Relaxed structures from a DFT study of AlH(CH3)2Br adsorbed on Al-terminated Al3Ti(110)

They can include metastable forms and reference structures, such as a clean host or a free molecule. Learned potentials proposed many of the starting structures, and made any amorphous part.

A slab (Al67BrC2H7Ti18), relaxed in rev-vdW-DF2 with the first 48 atoms held:
95
Lattice="10.842 0 0 -2.7105 12.9145 0 0 0 27.5" pbc="T T F"
Al 1.355 2.152 6
Al 4.066 2.152 6
Al 6.776 2.152 6
Al 9.487 2.152 6
Al -1.355 6.457 6
Al 1.355 6.457 6
Al 4.066 6.457 6
Al 6.776 6.457 6
Al -1.355 10.762 6
Al 1.355 10.762 6
Al 4.066 10.762 6
Al 6.776 10.762 6
Al 0 0 7.355
Ti 2.711 0 7.355
Al 5.421 0 7.355
Ti 8.132 0 7.355
Ti 0 4.305 7.355
Al 2.71 4.305 7.355
Ti 5.421 4.305 7.355
Al 8.132 4.305 7.355
Al 0 8.61 7.355
Ti 2.711 8.61 7.355
Al 5.421 8.61 7.355
Ti 8.131 8.61 7.355
Al 1.355 2.152 8.71
Al 4.066 2.152 8.71
Al 6.776 2.152 8.71
Al 9.487 2.152 8.71
Al -1.355 6.457 8.71
Al 1.355 6.457 8.71
Al 4.066 6.457 8.71
Al 6.776 6.457 8.71
Al -1.355 10.762 8.71
Al 1.355 10.762 8.71
Al 4.066 10.762 8.71
Al 6.776 10.762 8.71
Ti 0 0 10.066
Al 2.711 0 10.066
Ti 5.421 0 10.066
Al 8.132 0 10.066
Al 0 4.305 10.066
Ti 2.71 4.305 10.066
Al 5.421 4.305 10.066
Ti 8.132 4.305 10.066
Ti 0 8.61 10.066
Al 2.711 8.61 10.066
Ti 5.421 8.61 10.066
Al 8.131 8.61 10.066
Al 1.362 2.143 11.429
Al 9.494 2.148 11.378
Al 4.069 2.153 11.376
Al 6.78 2.151 11.405
Al 4.06 6.45 11.405
Al 1.351 6.452 11.41
Al 6.771 6.458 11.409
Al 9.484 6.457 11.411
Al -1.351 10.766 11.422
Al 1.36 10.773 11.37
Al 4.066 10.761 11.409
Al 6.782 10.766 11.389
Ti 8.149 0 12.771
Ti -0.005 4.291 12.781
Ti 5.424 4.309 12.772
Ti 2.709 8.592 12.778
Ti 8.11 8.605 12.776
Ti 2.75 0.003 12.874
Al 5.468 0.025 12.894
Al 2.703 4.287 12.978
Al 8.129 4.326 12.953
Al -0.022 8.614 12.989
Al 5.406 8.591 12.961
Al -2.688 12.903 12.974
Al 4.139 2.205 13.986
Al 9.455 2.162 14.001
Al 1.425 10.697 13.96
Al 6.733 10.74 14.026
Al 6.796 2.162 14.06
Al 1.34 6.438 14.063
Al 4.06 6.453 14.059
Al 6.773 6.459 14.066
Al 9.482 6.455 14.068
Al -1.442 10.688 14.149
Al 4.076 10.778 14.058
Al 1.317 2.181 14.186
H 0.453 12.209 14.523
Al 2.596 0.51 15.769
H 1.143 3.049 16.388
C 1.178 1.948 16.465
H 5.009 0.064 16.629
H 0.151 1.578 16.597
Br -1.31 11.357 16.632
C 4.15 0.656 16.984
H 4.496 1.695 17.111
H 1.706 1.787 17.426
H 3.876 0.279 17.985

A slab (Al67BrC2H7Ti18), relaxed in rev-vdW-DF2 with the first 48 atoms held:
95
Lattice="10.842 0 0 -2.7105 12.9145 0 0 0 27.5" pbc="T T F"
Al 1.355 2.152 6
Al 4.066 2.152 6
Al 6.776 2.152 6
Al 9.487 2.152 6
Al -1.355 6.457 6
Al 1.355 6.457 6
Al 4.066 6.457 6
Al 6.776 6.457 6
Al -1.355 10.762 6
Al 1.355 10.762 6
Al 4.066 10.762 6
Al 6.776 10.762 6
Al 0 0 7.355
Ti 2.711 0 7.355
Al 5.421 0 7.355
Ti 8.132 0 7.355
Ti 0 4.305 7.355
Al 2.71 4.305 7.355
Ti 5.421 4.305 7.355
Al 8.132 4.305 7.355
Al 0 8.61 7.355
Ti 2.711 8.61 7.355
Al 5.421 8.61 7.355
Ti 8.131 8.61 7.355
Al 1.355 2.152 8.71
Al 4.066 2.152 8.71
Al 6.776 2.152 8.71
Al 9.487 2.152 8.71
Al -1.355 6.457 8.71
Al 1.355 6.457 8.71
Al 4.066 6.457 8.71
Al 6.776 6.457 8.71
Al -1.355 10.762 8.71
Al 1.355 10.762 8.71
Al 4.066 10.762 8.71
Al 6.776 10.762 8.71
Ti 0 0 10.066
Al 2.711 0 10.066
Ti 5.421 0 10.066
Al 8.132 0 10.066
Al 0 4.305 10.066
Ti 2.71 4.305 10.066
Al 5.421 4.305 10.066
Ti 8.132 4.305 10.066
Ti 0 8.61 10.066
Al 2.711 8.61 10.066
Ti 5.421 8.61 10.066
Al 8.131 8.61 10.066
Al 1.351 2.148 11.408
Al 4.071 2.149 11.407
Al 6.78 2.153 11.378
Al 9.482 2.154 11.381
Al -1.352 6.46 11.408
Al 1.356 6.455 11.408
Al 4.066 6.455 11.409
Al 6.773 6.46 11.409
Al -1.354 10.764 11.411
Al 1.354 10.763 11.409
Al 4.068 10.761 11.408
Al 6.775 10.761 11.408
Ti 2.714 0.003 12.755
Ti 8.132 0.002 12.768
Ti -0.008 4.3 12.761
Ti 5.428 4.298 12.766
Ti 2.711 8.607 12.786
Ti 8.132 8.614 12.787
Al 8.132 4.329 12.945
Al 0.006 0.017 12.971
Al 5.418 0.014 12.967
Al 2.709 4.246 13.024
Al 0.001 8.614 12.974
Al 5.421 8.607 12.967
Al 6.798 2.167 14.007
Al 9.469 2.171 14.012
Al 1.353 6.444 14.059
Al 4.068 6.445 14.059
Al -1.349 6.451 14.063
Al 6.773 6.451 14.066
Al -1.347 10.78 14.065
Al 1.351 10.778 14.063
Al 4.066 10.762 14.065
Al 6.777 10.764 14.062
Al 1.337 2.129 14.166
Al 4.092 2.126 14.169
H 1.242 1.983 15.881
H 2.354 4.949 16.593
Br 4.267 1.958 16.749
Al 1.93 2.525 17.349
C 1.807 4.481 17.429
H 0.76 4.823 17.374
H 1.497 0.209 18.394
H 2.236 4.874 18.364
C 1.325 1.25 18.708
H 0.247 1.365 18.906
H 1.851 1.4 19.664

A slab (Al67BrC2H7Ti18), relaxed in rev-vdW-DF2 with the first 48 atoms held:
95
Lattice="10.842 0 0 -2.7105 12.9145 0 0 0 27.5" pbc="T T F"
Al 1.355 2.152 6
Al 4.066 2.152 6
Al 6.776 2.152 6
Al 9.487 2.152 6
Al -1.355 6.457 6
Al 1.355 6.457 6
Al 4.066 6.457 6
Al 6.776 6.457 6
Al -1.355 10.762 6
Al 1.355 10.762 6
Al 4.066 10.762 6
Al 6.776 10.762 6
Al 0 0 7.355
Ti 2.711 0 7.355
Al 5.421 0 7.355
Ti 8.132 0 7.355
Ti 0 4.305 7.355
Al 2.71 4.305 7.355
Ti 5.421 4.305 7.355
Al 8.132 4.305 7.355
Al 0 8.61 7.355
Ti 2.711 8.61 7.355
Al 5.421 8.61 7.355
Ti 8.131 8.61 7.355
Al 1.355 2.152 8.71
Al 4.066 2.152 8.71
Al 6.776 2.152 8.71
Al 9.487 2.152 8.71
Al -1.355 6.457 8.71
Al 1.355 6.457 8.71
Al 4.066 6.457 8.71
Al 6.776 6.457 8.71
Al -1.355 10.762 8.71
Al 1.355 10.762 8.71
Al 4.066 10.762 8.71
Al 6.776 10.762 8.71
Ti 0 0 10.066
Al 2.711 0 10.066
Ti 5.421 0 10.066
Al 8.132 0 10.066
Al 0 4.305 10.066
Ti 2.71 4.305 10.066
Al 5.421 4.305 10.066
Ti 8.132 4.305 10.066
Ti 0 8.61 10.066
Al 2.711 8.61 10.066
Ti 5.421 8.61 10.066
Al 8.131 8.61 10.066
Al 1.358 2.152 11.373
Al 4.071 2.153 11.403
Al 6.784 2.158 11.38
Al 9.493 2.161 11.431
Al 1.36 6.447 11.372
Al -1.352 6.452 11.419
Al 4.065 6.458 11.41
Al 6.781 6.453 11.388
Al -1.361 10.764 11.412
Al 1.352 10.762 11.405
Al 4.062 10.767 11.408
Al 6.771 10.766 11.411
Ti 8.124 0.017 12.779
Ti 5.438 4.304 12.771
Ti 2.71 8.624 12.775
Ti 8.11 8.616 12.777
Ti 0.003 12.907 12.775
Ti 0.039 4.303 12.872
Al 2.758 4.282 12.895
Al 2.707 12.897 12.949
Al 10.835 0.013 12.984
Al 8.153 4.312 12.974
Al -0.021 8.598 12.982
Al 5.406 8.633 12.966
Al 1.426 2.102 13.984
Al 6.745 2.142 14.003
Al 1.428 6.522 13.962
Al 6.732 6.481 14.024
Al 4.084 2.146 14.056
Al 4.078 6.443 14.06
Al 9.4 6.527 14.147
Al -1.367 10.754 14.067
Al 1.345 10.766 14.06
Al 4.066 10.775 14.065
Al 6.769 10.774 14.066
Al 9.449 2.119 14.186
H 0.45 5.01 14.523
Al -0.116 3.795 15.77
H 9.265 1.261 16.384
C 9.311 2.361 16.47
H 8.287 2.739 16.603
H 2.297 4.253 16.626
Br 9.532 5.866 16.631
C 1.442 3.653 16.98
H 1.796 2.616 17.103
H 9.841 2.509 17.432
H 1.167 4.024 17.983

A slab (Al67BrC2H7Ti18), relaxed in rev-vdW-DF2 with the first 48 atoms held:
95
Lattice="10.842 0 0 -2.7105 12.9145 0 0 0 27.5" pbc="T T F"
Al 1.355 2.152 6
Al 4.066 2.152 6
Al 6.776 2.152 6
Al 9.487 2.152 6
Al -1.355 6.457 6
Al 1.355 6.457 6
Al 4.066 6.457 6
Al 6.776 6.457 6
Al -1.355 10.762 6
Al 1.355 10.762 6
Al 4.066 10.762 6
Al 6.776 10.762 6
Al 0 0 7.355
Ti 2.711 0 7.355
Al 5.421 0 7.355
Ti 8.132 0 7.355
Ti 0 4.305 7.355
Al 2.71 4.305 7.355
Ti 5.421 4.305 7.355
Al 8.132 4.305 7.355
Al 0 8.61 7.355
Ti 2.711 8.61 7.355
Al 5.421 8.61 7.355
Ti 8.131 8.61 7.355
Al 1.355 2.152 8.71
Al 4.066 2.152 8.71
Al 6.776 2.152 8.71
Al 9.487 2.152 8.71
Al -1.355 6.457 8.71
Al 1.355 6.457 8.71
Al 4.066 6.457 8.71
Al 6.776 6.457 8.71
Al -1.355 10.762 8.71
Al 1.355 10.762 8.71
Al 4.066 10.762 8.71
Al 6.776 10.762 8.71
Ti 0 0 10.066
Al 2.711 0 10.066
Ti 5.421 0 10.066
Al 8.132 0 10.066
Al 0 4.305 10.066
Ti 2.71 4.305 10.066
Al 5.421 4.305 10.066
Ti 8.132 4.305 10.066
Ti 0 8.61 10.066
Al 2.711 8.61 10.066
Ti 5.421 8.61 10.066
Al 8.131 8.61 10.066
Al 4.069 2.142 11.397
Al 9.487 2.148 11.409
Al 1.352 2.154 11.383
Al 6.774 2.154 11.405
Al 1.351 6.463 11.411
Al 4.064 6.456 11.407
Al 6.777 6.452 11.408
Al 9.481 6.458 11.408
Al -1.357 10.775 11.429
Al 1.357 10.768 11.401
Al 4.068 10.759 11.372
Al 6.778 10.766 11.368
Ti -0.019 4.319 12.779
Ti 5.415 4.304 12.787
Ti 2.719 8.607 12.765
Ti 8.119 8.613 12.759
Ti 5.427 12.911 12.775
Ti 2.731 0.001 12.91
Al 5.42 8.566 12.939
Al 2.744 12.86 12.867
Al 2.69 4.347 12.955
Al 8.118 4.312 12.974
Al -0.002 8.634 12.986
Al 8.134 12.891 12.986
Al 1.29 2.231 14.011
Al 4.062 2.223 14.012
Al 4.096 10.732 14.003
Al 6.733 10.738 13.981
Al 6.762 2.131 14.055
Al 9.459 2.16 14.06
Al 1.348 6.474 14.07
Al 4.054 6.468 14.07
Al 6.775 6.464 14.066
Al 9.473 6.475 14.062
Al 1.422 10.696 14.12
Al -1.423 10.674 14.188
H 3.623 0.394 14.489
Al -0.37 12.506 15.686
H -1.724 9.737 16.311
C -1.646 10.837 16.373
H 8.19 11.23 16.589
Br 1.69 11.294 16.613
H 0.909 1.329 16.996
H 2.628 1.779 17.043
C 1.932 0.925 17.08
H -1.023 10.989 17.272
H 2.024 0.469 18.08

A slab (Al67BrC2H7Ti18), relaxed in rev-vdW-DF2 with the first 48 atoms held:
95
Lattice="10.842 0 0 -2.7105 12.9145 0 0 0 27.5" pbc="T T F"
Al 1.355 2.152 6
Al 4.066 2.152 6
Al 6.776 2.152 6
Al 9.487 2.152 6
Al -1.355 6.457 6
Al 1.355 6.457 6
Al 4.066 6.457 6
Al 6.776 6.457 6
Al -1.355 10.762 6
Al 1.355 10.762 6
Al 4.066 10.762 6
Al 6.776 10.762 6
Al 0 0 7.355
Ti 2.711 0 7.355
Al 5.421 0 7.355
Ti 8.132 0 7.355
Ti 0 4.305 7.355
Al 2.71 4.305 7.355
Ti 5.421 4.305 7.355
Al 8.132 4.305 7.355
Al 0 8.61 7.355
Ti 2.711 8.61 7.355
Al 5.421 8.61 7.355
Ti 8.131 8.61 7.355
Al 1.355 2.152 8.71
Al 4.066 2.152 8.71
Al 6.776 2.152 8.71
Al 9.487 2.152 8.71
Al -1.355 6.457 8.71
Al 1.355 6.457 8.71
Al 4.066 6.457 8.71
Al 6.776 6.457 8.71
Al -1.355 10.762 8.71
Al 1.355 10.762 8.71
Al 4.066 10.762 8.71
Al 6.776 10.762 8.71
Ti 0 0 10.066
Al 2.711 0 10.066
Ti 5.421 0 10.066
Al 8.132 0 10.066
Al 0 4.305 10.066
Ti 2.71 4.305 10.066
Al 5.421 4.305 10.066
Ti 8.132 4.305 10.066
Ti 0 8.61 10.066
Al 2.711 8.61 10.066
Ti 5.421 8.61 10.066
Al 8.131 8.61 10.066
Al 1.359 2.153 11.402
Al 4.066 2.156 11.405
Al 6.776 2.156 11.403
Al 9.483 2.153 11.402
Al 1.351 6.461 11.409
Al 4.069 6.462 11.409
Al 6.781 6.459 11.402
Al 9.482 6.458 11.4
Al -1.361 10.768 11.418
Al 1.348 10.76 11.416
Al 4.072 10.76 11.415
Al 6.783 10.767 11.416
Ti 2.726 0.02 12.754
Ti 8.116 0.016 12.755
Ti 0.001 4.286 12.787
Ti 5.418 4.301 12.78
Ti 2.71 8.605 12.786
Al 0.001 0 12.871
Al 8.131 4.278 12.948
Ti 8.132 8.615 12.863
Al 5.421 0.008 12.958
Al 2.71 4.294 12.963
Al 0.008 8.604 12.972
Al 5.412 8.602 12.967
Al -1.314 6.384 14.031
Al 6.736 6.382 14.032
Al 1.359 2.129 14.059
Al 4.066 2.147 14.059
Al 6.775 2.144 14.058
Al 9.483 2.128 14.061
Al 1.368 6.448 14.063
Al 4.05 6.448 14.062
Al 1.378 10.77 14.069
Al 4.043 10.768 14.066
Al -1.274 10.876 14.116
Al 6.699 10.873 14.114
H 8.126 9.305 14.534
Al 8.129 8.112 15.846
Br 8.131 11.308 16.274
H -0.143 8.379 16.381
H 5.559 8.389 16.378
C -1.039 8.007 16.903
C 6.453 8.018 16.903
H -0.826 6.981 17.245
H 6.237 6.994 17.249
H -1.187 8.626 17.806
H 6.603 8.64 17.803
